Relaxed surfaces of SSc4C2Br (P-6m2)

Miller indices refer to the conventional cell with roughly a = 3.5 Å, c = 12.5 Å. A slab's termination, or an adsorbate's site, needn't be the most stable one. Unless it was free, the lattice is the bulk crystal's, which may come from another functional.

A (20-21) slab (7 Br, 14 C, 7 S and 28 Sc atoms), relaxed in r2SCAN with the first 25 atoms held:
56
Lattice="3.4622 0 0 1.7311 25.1166 0 0 0 27.295" pbc="T T F"
Sc 1.731 15.836 11.402
C 3.462 8.658 11.545
Sc 1.731 0.879 11.616
Sc 1.731 20.109 11.915
Br 1.731 5.354 12.155
C 3.462 14.669 12.268
S 1.731 24.162 12.403
Sc 1.731 9.83 12.693
Sc 3.462 3.099 12.89
C 3.462 21.037 13.034
Sc 1.731 13.258 13.105
Sc 3.462 7.372 13.404
Br 1.731 17.734 13.643
C 1.731 1.932 13.756
S 3.462 11.425 13.891
Sc 1.731 22.21 14.181
Sc 3.462 15.478 14.378
C 1.731 8.3 14.522
Sc 3.462 0.521 14.593
Sc 3.462 19.751 14.892
Br 3.462 4.997 15.132
C 1.731 14.311 15.245
S 3.462 23.804 15.38
Sc 3.462 9.472 15.67
Sc 1.731 2.741 15.867
Br 1.731 18.527 7.441
Sc 3.462 8.081 7.625
C 1.731 8.867 8.625
Sc 3.462 16.297 8.576
Br 3.462 5.537 8.837
Sc 3.462 20.395 9.082
C 1.731 15.175 9.296
Sc 3.462 10.058 9.82
Sc 1.731 3.43 10.082
C 1.731 21.311 10.064
Sc 3.462 13.733 10.178
Sc 1.731 7.636 10.485
Br 3.462 18.113 10.649
S 1.731 11.822 10.665
C 3.462 2.305 10.791
Sc 3.462 22.46 11.276
C 1.731 20.829 15.902
Sc 3.462 12.904 16.043
Sc 1.731 7.089 16.422
C 3.462 1.489 16.616
S 1.731 11.068 16.812
Br 3.462 17.229 16.83
Sc 3.462 21.915 17.047
C 3.462 8.094 17.431
Sc 1.731 15.093 17.363
Sc 1.731 0.128 17.454
C 3.462 13.788 18.088
S 1.731 23.454 18.354
Sc 1.731 9.223 18.557
Sc 1.731 12.49 18.918
S 3.462 10.704 19.851

A (10-10) slab (4 Br, 8 C, 4 S and 16 Sc atoms), relaxed in r2SCAN with the first 16 atoms held:
32
Lattice="3.4622 0 0 0 12.4685 0 0 0 27.8929" pbc="T T F"
S 1.731 0 11.448
Sc 1.731 4.082 11.448
Sc 1.731 8.386 11.448
C 0 3.027 12.447
C 0 9.441 12.447
Sc 1.731 1.726 13.447
Br 1.731 6.234 13.447
Sc 1.731 10.742 13.447
S 0 0 14.446
Sc 0 4.082 14.446
Sc 0 8.386 14.446
C 1.731 3.027 15.446
C 1.731 9.441 15.446
Sc 0 1.726 16.445
Br 0 6.234 16.445
Sc 0 10.742 16.445
Br 1.731 6.234 7.209
Sc 0 4.139 8.602
Sc 0 8.329 8.602
C 1.731 3.118 9.46
C 1.731 9.351 9.46
Br 0 6.234 10.42
Sc 0 1.812 10.544
Sc 0 10.656 10.544
S 1.731 0 17.412
Sc 1.731 4.009 17.47
Sc 1.731 8.46 17.47
C 0 2.883 18.361
C 0 9.586 18.361
Sc 1.731 1.642 19.345
Sc 1.731 10.827 19.345
S 0 0 20.467

A (10-13) slab (5 Br, 10 C, 5 S and 20 Sc atoms), relaxed in r2SCAN with the first 23 atoms held:
40
Lattice="3.4622 0 0 1.7311 15.3745 0 0 0 29.8518" pbc="T T F"
Sc 3.462 12.253 12.227
Sc 3.462 2.123 12.313
S 1.731 7.188 12.27
C 1.731 10.812 12.42
Sc 3.462 9.173 12.469
Br 1.731 14.583 12.675
Sc 1.731 4.619 12.881
C 1.731 2.394 13.741
Sc 1.731 0.369 14.745
S 3.462 5.434 14.702
Sc 1.731 10.499 14.658
Sc 1.731 7.419 14.901
C 3.462 9.058 14.852
Br 3.462 12.829 15.107
Sc 3.462 2.864 15.313
C 3.462 0.64 16.173
S 1.731 3.68 17.133
Sc 3.462 8.744 17.09
Sc 1.731 13.989 17.176
Sc 3.462 5.664 17.333
C 1.731 7.304 17.283
Br 1.731 11.074 17.539
Sc 1.731 1.11 17.744
Sc 3.462 5.434 7.688
C 1.731 5.697 8.944
Sc 1.731 3.711 9.932
Sc 3.462 6.18 10.538
C 3.462 4.126 11.349
C 3.462 14.447 18.548
S 3.462 1.92 19.498
Sc 1.731 7.047 19.609
Sc 1.731 3.914 19.726
C 3.462 5.498 19.674
Br 3.462 9.105 19.928
Sc 1.731 14.811 20.091
S 1.731 0.08 21.936
C 1.731 3.613 21.916
Sc 3.462 2.101 22.025
Sc 3.462 5.137 21.961
Br 1.731 7.118 22.589

A (21-33) slab (10 Br, 20 C, 10 S and 40 Sc atoms), relaxed in r2SCAN with the first 33 atoms held:
80
Lattice="9.1601 0 0 0.6543 12.9237 0 0 0 26.9971" pbc="T T F"
C 1.963 7.618 11.372
Sc 2.617 1.951 11.785
Sc 5.889 6.401 11.823
S 9.16 10.638 11.804
C 4.58 0.834 11.871
Sc 7.197 12.403 11.894
Br 0.654 4.127 11.986
Sc 3.926 8.774 12.079
C 7.852 7.32 12.465
Sc 8.506 1.653 12.878
Sc 2.617 6.103 12.917
S 5.889 10.34 12.897
C 1.309 0.535 12.965
Sc 3.926 12.105 12.987
Br 6.543 3.828 13.08
Sc 0.654 8.476 13.172
C 4.58 7.022 13.559
Sc 5.234 1.355 13.971
Sc 8.506 5.805 14.01
S 2.617 10.042 13.991
C 7.197 0.237 14.058
Sc 0.654 11.807 14.08
Br 3.271 3.53 14.173
Sc 6.543 8.178 14.265
C 1.309 6.724 14.652
Sc 1.963 1.057 15.065
Sc 5.234 5.507 15.103
S 8.506 9.744 15.084
Sc 6.543 11.508 15.174
C 4.58 12.863 15.151
Br 9.16 3.232 15.266
Sc 3.271 7.879 15.359
C 7.197 6.426 15.746
Sc 0.778 7.696 7.626
Br 1.433 5.139 8.283
C 2.53 8.495 8.404
Sc 6.742 7.204 8.69
Sc 4.444 9.545 8.916
Br 7.187 4.541 9.347
C 8.575 8.084 9.251
S 6.313 11.308 9.317
Sc 0.163 2.434 9.666
Sc 3.23 6.912 9.66
Sc 3.787 0.018 9.911
C 1.893 1.279 9.91
Sc 1.297 9.266 10.034
C 5.264 7.926 10.184
S 3.167 10.938 10.636
C 7.922 1.239 10.823
Br 3.98 4.437 10.764
Sc 9.162 6.619 10.781
Sc 6.037 2.277 10.879
Sc 1.29 12.725 10.933
Sc 7.195 9.086 10.959
Sc 2.031 5.169 16.142
S 5.203 9.465 16.123
Sc 7.815 0.76 16.175
Sc 3.256 11.236 16.17
C 1.29 12.581 16.177
Br 5.928 2.885 16.511
Sc 9.123 7.587 16.482
C 3.917 6.289 16.789
Sc 4.546 0.454 17.238
Sc 8.138 4.908 17.258
S 1.919 9.13 17.298
Sc 9.117 10.842 17.373
Sc 5.781 7.42 17.451
C 7.183 12.226 17.477
Br 2.706 2.535 17.672
C 0.75 5.881 17.651
Sc 1.347 0.241 18.22
Sc 5.759 10.54 18.31
C 3.897 11.86 18.269
Sc 2.63 6.95 18.393
S 7.695 8.818 18.458
Br 8.466 2.27 18.954
C 0.785 11.732 19.222
Sc 2.632 10.473 19.322
Sc 8.18 12.718 19.4
S 4.352 8.513 19.6

A (31-43) slab (13 Br, 26 C, 13 S and 52 Sc atoms), relaxed in r2SCAN with the first 47 atoms held:
104
Lattice="12.4831 0 0 -2.4006 12.7156 0 0 0 27.117" pbc="T T F"
Sc 0 0.279 11.308
Br 3.361 4.862 11.377
Sc 6.722 9.446 11.446
Sc 5.281 2.643 11.498
Sc 8.642 7.027 11.527
C 1.44 8.116 11.462
S -0.48 11.193 11.513
C 7.202 1.5 11.835
Sc 9.122 0.115 12.123
Br 0 4.699 12.192
Sc 1.92 2.48 12.314
Sc 5.281 6.864 12.343
C 10.563 7.953 12.278
Sc 3.361 9.283 12.261
S 8.642 11.03 12.328
C 3.841 1.337 12.65
Sc 3.361 12.668 12.939
Br 9.122 4.536 13.008
Sc 11.043 2.317 13.129
C 7.202 7.79 13.093
Sc 0 9.119 13.077
S 5.281 10.867 13.144
Sc 1.92 6.7 13.158
C 0.48 1.173 13.466
Br 5.761 4.373 13.823
Sc 0 12.505 13.754
Sc 7.682 2.154 13.944
C 3.841 7.626 13.909
Sc 9.122 8.956 13.892
Sc 11.043 6.537 13.973
S 1.92 10.703 13.959
C 9.602 1.01 14.281
Br 2.401 4.21 14.638
Sc 9.122 12.342 14.569
C 0.48 7.463 14.724
Sc 5.761 8.793 14.708
Sc 4.321 1.991 14.76
Sc 7.682 6.374 14.789
S -1.44 10.54 14.774
C 6.242 0.847 15.096
Sc 5.761 12.178 15.385
Br 11.523 4.046 15.454
C 9.602 7.3 15.54
Sc 2.401 8.63 15.523
Sc 0.96 1.827 15.575
Sc 4.321 6.211 15.604
S 7.682 10.377 15.59
Sc 0.56 7.993 7.62
Br 4.525 5.74 7.881
Sc 9.715 7.697 8.399
Br 1.004 5.352 8.532
C 2.259 8.817 8.48
Sc 3.066 3.065 9.149
C -0.938 8.508 9.11
Sc 4.128 9.892 9.158
Br 10.062 5.025 9.33
Sc 6.315 7.371 9.269
S 6.021 11.593 9.52
C 4.698 1.867 9.61
Sc 2.894 7.277 9.828
C 8.233 8.305 9.811
Sc 6.559 0.581 9.867
Sc -0.404 2.97 10.003
Sc 0.93 9.673 9.986
C 1.479 1.917 10.225
Br 6.785 5.014 10.495
Sc 3.324 0.486 10.619
C 4.817 8.316 10.568
S 2.769 11.374 10.64
Sc 10.109 9.5 10.745
Sc -0.464 7.108 10.762
Sc 8.776 2.838 10.885
C 10.644 1.747 11.035
C 2.878 0.688 15.833
Sc 2.41 12.023 16.102
C 6.197 7.284 16.308
Sc 10.028 1.587 16.434
Sc 1.026 6.012 16.369
Sc -0.987 8.496 16.37
S 4.3 10.209 16.373
C 11.991 0.493 16.867
Br 8.366 3.837 16.89
Sc -0.995 11.769 17.032
C 2.887 7.125 17.094
Sc 8.034 8.42 17.069
Sc 6.724 1.464 17.212
Sc 10.35 5.939 17.168
S 0.938 10.032 17.247
Br 4.886 3.634 17.282
C 8.595 0.185 17.465
C -0.351 6.849 17.71
Sc 8.041 11.566 17.742
Sc 4.78 8.203 17.846
Sc 3.432 1.392 17.892
S 9.968 9.849 18.112
C 5.298 0.062 18.191
Br 1.377 3.424 18.205
Sc 1.506 7.921 18.549
Sc 4.761 11.465 18.503
Sc 0.353 1.064 18.841
C 2.113 0.045 18.874
S 6.632 9.678 18.937
Sc 1.525 11.491 19.234
S 3.138 9.518 19.796

A (31-42) slab (13 Br, 26 C, 13 S and 52 Sc atoms), relaxed in r2SCAN with the first 46 atoms held:
104
Lattice="12.4831 0 0 -5.7614 12.5789 0 0 0 26.9798" pbc="T T F"
Sc 6.722 9.915 11.333
S -0.48 11.663 11.287
C 10.563 2.121 11.412
C 1.44 8.589 11.436
Br 3.361 5.337 11.562
Sc 8.642 7.506 11.571
Sc 0 0.758 11.79
Sc 5.281 3.13 11.827
S -3.841 11.553 12.111
C 7.202 2.011 12.237
Sc 3.361 9.805 12.158
C -1.92 8.479 12.261
Br 0 5.227 12.386
Sc 5.281 7.396 12.396
Sc 9.122 0.648 12.614
Sc 1.92 3.02 12.651
S 5.281 11.443 12.936
Sc 0 9.695 12.982
C 3.841 1.901 13.061
C 7.202 8.369 13.085
Br 9.122 5.117 13.21
Sc 1.92 7.286 13.22
Sc 5.761 0.538 13.439
Sc 11.043 2.91 13.475
Sc -3.361 9.585 13.806
S 1.92 11.333 13.76
C 0.48 1.791 13.885
C 3.841 8.259 13.909
Br 5.761 5.007 14.035
Sc -1.44 7.176 14.044
Sc 2.401 0.428 14.263
Sc 7.682 2.8 14.3
Sc 5.761 9.475 14.631
S -1.44 11.223 14.584
C 9.602 1.681 14.71
C 0.48 8.149 14.733
Br 2.401 4.897 14.859
Sc 7.682 7.066 14.869
Sc 11.523 0.318 15.087
Sc 4.321 2.69 15.124
S -4.801 11.113 15.408
C 6.242 1.571 15.534
Sc 2.401 9.365 15.455
C -2.881 8.039 15.558
Br -0.96 4.787 15.683
Sc 4.321 6.957 15.693
Sc 0.564 8.206 7.615
Br 4.759 5.624 7.783
Sc -2.802 8.019 8.394
C 2.27 9.062 8.416
Sc 6.307 3.413 8.646
Br 1.079 5.593 8.648
Sc 4.138 10.195 9.011
C -0.936 8.842 9.051
C 8.049 2.349 9.199
Sc 6.368 7.768 9.229
S 6.013 11.942 9.289
Sc 9.9 1.089 9.515
Sc 2.964 3.476 9.499
Br -2.35 5.563 9.64
C 4.813 2.39 9.813
C 8.23 8.711 9.802
Sc 2.863 7.659 9.924
Sc 0.926 10.045 9.853
Sc 6.696 1.014 10.295
Sc -0.36 3.405 10.371
S 2.773 11.775 10.401
C 4.823 8.708 10.51
C 1.505 2.346 10.604
Br 6.753 5.431 10.645
Sc -2.376 9.942 10.64
Sc -0.499 7.542 10.799
Sc 8.636 3.289 11.026
Sc 3.363 0.935 11.074
Sc 8.146 0.215 15.834
Sc 0.928 2.529 16.113
S 4.292 10.994 16.2
C 6.195 8.07 16.322
Sc -0.98 9.29 16.305
C 2.859 1.421 16.462
Sc 1.044 6.785 16.492
Sc 4.74 0.046 16.809
Sc 10.085 2.395 16.804
Sc 8.035 9.251 17.008
C 11.938 1.149 17.116
Br 8.389 4.717 17.106
C 2.89 7.97 17.119
S 0.923 10.885 17.101
Sc -2.119 6.793 17.28
Sc 6.768 2.418 17.52
Br 4.889 4.51 17.485
Sc -4.447 12.419 17.489
C -0.338 7.734 17.745
Sc 4.777 9.086 17.8
C 8.651 1.084 17.866
S -2.523 10.729 17.958
Sc 3.616 2.318 18.344
Sc 4.742 12.366 18.261
Br 1.415 4.093 18.448
Sc 1.506 8.855 18.526
C 5.412 1.196 18.557
S 6.627 10.62 18.794
Sc 1.482 12.483 18.997
S 3.125 10.545 19.658

A (21-32) slab (10 Br, 20 C, 10 S and 40 Sc atoms), relaxed in r2SCAN with the first 30 atoms held:
80
Lattice="9.1601 0 0 -2.6172 12.6728 0 0 0 26.7801" pbc="T T F"
C 7.852 1.762 11.323
C 1.963 8.276 11.355
Sc 0.654 0.415 11.462
S 0 11.322 11.525
Sc 5.889 7.102 11.91
Sc 3.926 9.488 11.96
Sc 2.617 2.665 12.255
Br 0.654 4.85 12.268
C 4.58 1.559 12.438
C -1.309 8.073 12.47
Sc 6.543 0.212 12.577
S 5.889 11.119 12.64
Sc 2.617 6.9 13.025
Sc 0.654 9.285 13.075
Sc 8.506 2.462 13.37
Br 6.543 4.647 13.383
C 1.309 1.357 13.553
C 4.58 7.87 13.585
Sc 3.271 0.009 13.692
S 2.617 10.916 13.755
Sc -0.654 6.697 14.14
Sc 6.543 9.083 14.19
Sc 5.234 2.26 14.485
Br 3.271 4.445 14.498
C 7.197 1.154 14.668
C 1.309 7.668 14.7
Sc 6.543 12.479 14.807
S -0.654 10.714 14.87
Sc 5.234 6.494 15.255
Sc 3.271 8.88 15.305
Br 4.804 5.94 7.47
Sc 0.806 8.018 7.613
C 2.521 8.929 8.301
Br 1.331 5.368 8.419
Sc 6.627 7.541 8.759
Sc 4.404 10.056 8.796
S 6.29 11.795 8.946
Sc 3.475 3.21 8.984
C -0.608 8.512 9.135
C 5.182 2.073 9.363
Sc 7.045 0.816 9.454
Sc 3.283 7.438 9.628
Br 7.277 5.22 9.944
Sc 1.276 9.784 9.885
C 2.047 2.102 10.226
Sc 0.158 3.115 10.203
C 5.239 8.515 10.157
S 3.142 11.539 10.353
Sc 3.904 0.678 10.476
Sc -1.977 9.694 10.798
Sc -0.029 7.235 10.852
Br 3.934 5.065 11.055
Sc 5.897 2.915 11.194
Sc 1.956 2.032 15.644
C 3.922 0.961 15.73
Br 0.019 4.207 15.741
Sc 3.26 12.291 15.827
C 7.189 7.44 15.929
S 5.206 10.518 15.931
Sc 2.022 6.256 16.316
Sc -0.026 8.697 16.462
Sc 7.825 1.8 16.733
C 3.914 7.406 16.867
C 0.647 0.7 17.051
S 1.932 10.285 17.13
Sc -0.035 11.981 17.059
Br 6.085 4.046 17.289
Sc -1.041 6.14 17.446
Sc 5.773 8.595 17.438
Sc 4.617 1.687 17.731
C 0.764 7.1 17.778
C 6.522 0.404 17.877
Sc 5.767 11.759 18.025
Br 2.599 3.688 18.21
S -1.458 10.072 18.325
Sc 2.635 8.205 18.415
C 3.419 0.335 18.836
Sc 1.642 1.318 18.937
Sc 2.643 11.775 19.042
S 4.364 9.855 19.49

A (31-41) slab (13 Br, 26 C, 13 S and 52 Sc atoms), relaxed in r2SCAN with the first 42 atoms held:
104
Lattice="12.4831 0 0 3.3608 12.4962 0 0 0 26.7882" pbc="T T F"
Sc 8.642 3.667 11.312
Sc 3.361 1.298 11.432
C 13.924 9.033 11.392
Sc 8.642 7.962 11.599
Br 3.361 5.796 11.732
C 10.563 2.578 11.795
S 8.642 12.035 11.87
Sc 3.361 10.294 12.032
Sc 5.281 3.612 12.142
C 10.563 8.978 12.222
Sc 12.483 1.243 12.262
Sc 5.281 7.906 12.429
C 7.202 2.522 12.625
Br 12.483 5.741 12.562
S 5.281 11.98 12.7
Sc 12.483 10.239 12.862
Sc 1.92 3.557 12.972
Sc 9.122 1.187 13.092
C 7.202 8.922 13.052
Sc 14.404 7.851 13.258
Br 9.122 5.685 13.392
C 3.841 2.467 13.455
S 14.404 11.924 13.53
Sc 9.122 10.183 13.692
Sc 11.043 3.501 13.802
Sc 5.761 1.132 13.921
C 3.841 8.867 13.882
Sc 11.043 7.796 14.088
Br 5.761 5.63 14.221
C 12.963 2.412 14.285
S 11.043 11.869 14.36
Sc 5.761 10.128 14.521
Sc 7.682 3.446 14.631
C 12.963 8.812 14.711
Sc 2.401 1.077 14.751
Sc 7.682 7.74 14.918
C 9.602 2.356 15.114
Br 2.401 5.575 15.051
S 7.682 11.814 15.189
Sc 14.884 10.073 15.351
Sc 4.321 3.391 15.461
C 9.602 8.756 15.541
Br 8.145 6.142 7.065
Sc 13.057 8.375 7.605
Br 4.504 5.806 8.049
Sc 9.674 3.785 8.123
C 14.752 9.313 8.34
Sc 9.656 8.163 8.392
C 11.398 2.729 8.719
Br 13.516 5.977 8.901
Sc 4.123 10.473 8.869
Sc 6.283 3.847 8.964
C 11.538 9.089 8.97
S 6.007 12.212 8.989
Sc 0.773 1.475 9.108
Sc 6.361 7.993 9.246
C 8.179 2.835 9.336
C 8.218 9.014 9.713
Sc 13.399 10.381 9.702
Sc 3.038 3.863 9.812
Sc 10.048 1.469 9.904
Sc 2.858 8 9.936
Br 10.132 5.883 9.963
S 15.247 12.15 10.143
C 4.868 2.784 10.152
C 4.833 9.076 10.445
Sc 12.007 3.767 10.492
Sc 10.091 10.297 10.47
Sc 6.705 1.434 10.707
Sc 12.016 7.954 10.817
C 1.475 2.637 10.867
Br 6.752 5.84 10.852
S 11.9 12.105 10.873
Sc 6.733 10.348 11.114
Sc 11.517 1.03 15.499
Sc 4.38 7.689 15.855
C 6.231 2.298 16.033
S 4.292 11.758 15.99
Br 11.64 5.53 16.133
Sc 11.491 10.071 16.208
Sc 0.999 3.265 16.302
C 6.203 8.865 16.325
Sc 8.098 0.93 16.482
Sc 13.525 7.636 16.499
C 2.825 2.063 16.694
Sc 8.041 10.085 16.916
S 13.409 11.711 16.889
Sc 10.125 3.31 17.037
Sc 4.674 0.809 17.147
Br 8.293 5.555 17.079
C 2.901 8.808 17.124
Sc 10.359 7.662 17.369
C 12.012 2.057 17.475
Sc 4.784 9.995 17.733
Br 4.786 5.149 17.784
C 12.15 8.611 17.755
S 9.96 11.622 17.755
Sc 1.405 0.789 17.94
Sc 6.962 3.284 17.877
C 8.756 2.194 18.164
Sc 13.991 9.789 18.453
S 6.639 11.588 18.599
Sc 10.618 0.93 18.676
S 3.132 11.549 19.471
